Relaxed structures: Im-3m Fe(110) on Pm-3m TbZn(110)

6 cells of Fe(110) on 2 of TbZn(110), with [1-1-1] along [1-10]; the film is strained by +1.4% and +1.4% in the plane and −1.6% along its normal. The learned potential PET-MAD placed the film on the substrate, for up to three pairs of terminations. DFT then relaxed up to 6 Å on each side of the interface, with the rest of the substrate held and the rest of the film rigid, and the same atoms of each slab alone.

The interface (Fe36Tb10Zn10), relaxed in r2SCAN+rVV10:
56
Lattice="0 5.0151 0 -7.0925 0 0 0 0 35.84" pbc="T T F"
Tb -3.549 5.01 6.712
Tb -0.003 5.01 6.712
Zn -5.322 2.501 6.775
Zn -1.775 2.501 6.775
Zn -5.316 0 9.161
Zn -1.769 0 9.161
Tb -7.09 2.504 9.219
Tb -3.544 2.504 9.219
Tb -3.546 0 11.712
Tb 0 0 11.712
Zn -5.319 2.508 11.712
Zn -1.773 2.508 11.712
Zn -1.787 0.015 14.185
Zn -5.301 5.006 14.189
Tb -7.087 2.516 14.274
Tb -3.538 2.51 14.288
Tb -3.546 0.013 16.729
Tb -0.003 0.021 16.699
Zn -5.433 2.582 16.842
Zn -1.656 2.471 16.873
Fe -7.054 2.63 18.963
Fe -2.279 0.979 19.1
Fe -4.668 1.734 19.109
Fe -2.341 3.498 19.108
Fe -4.743 4.246 19.123
Fe -7.054 0.121 19.31
Fe -3.504 0.111 21.101
Fe -5.851 0.951 21.146
Fe -1.133 1.799 21.097
Fe -3.507 2.618 21.112
Fe -5.883 3.44 21.103
Fe -1.16 4.287 21.147
Fe -7.052 0.112 23.12
Fe -2.328 0.949 23.104
Fe -4.688 1.788 23.113
Fe -7.053 2.619 23.111
Fe -2.324 3.451 23.111
Fe -4.683 4.29 23.105
Fe -3.506 0.113 25.096
Fe -5.87 0.948 25.096
Fe -1.142 1.784 25.096
Fe -3.506 2.62 25.096
Fe -5.87 3.456 25.096
Fe -1.142 4.292 25.096
Fe -7.052 0.113 27.083
Fe -2.324 0.948 27.083
Fe -4.688 1.784 27.083
Fe -7.052 2.62 27.083
Fe -2.324 3.456 27.083
Fe -4.688 4.292 27.083
Fe -3.506 0.113 29.07
Fe -5.87 0.948 29.07
Fe -1.142 1.784 29.07
Fe -3.506 2.62 29.07
Fe -5.87 3.456 29.07
Fe -1.142 4.292 29.07

The strained slab of Im-3m Fe(110) alone (Fe36), relaxed in r2SCAN+rVV10:
36
Lattice="0 5.0151 0 -7.0925 0 0 0 0 23.04" pbc="T T F"
Fe -7.046 0.118 6.564
Fe -2.318 0.954 6.564
Fe -4.682 1.79 6.564
Fe -7.046 2.626 6.564
Fe -2.318 3.462 6.564
Fe -4.682 4.297 6.564
Fe -3.5 0.118 8.529
Fe -5.864 0.954 8.529
Fe -1.136 1.79 8.529
Fe -3.5 2.626 8.529
Fe -5.864 3.462 8.529
Fe -1.136 4.297 8.529
Fe -7.046 0.118 10.525
Fe -2.318 0.954 10.525
Fe -4.682 1.79 10.525
Fe -7.046 2.626 10.525
Fe -2.318 3.462 10.525
Fe -4.682 4.297 10.525
Fe -3.5 0.118 12.514
Fe -5.864 0.954 12.514
Fe -1.136 1.79 12.514
Fe -3.5 2.626 12.514
Fe -5.864 3.462 12.514
Fe -1.136 4.297 12.514
Fe -7.046 0.118 14.501
Fe -2.318 0.954 14.501
Fe -4.682 1.79 14.501
Fe -7.046 2.626 14.501
Fe -2.318 3.462 14.501
Fe -4.682 4.297 14.501
Fe -3.5 0.118 16.488
Fe -5.864 0.954 16.488
Fe -1.136 1.79 16.488
Fe -3.5 2.626 16.488
Fe -5.864 3.462 16.488
Fe -1.136 4.297 16.488
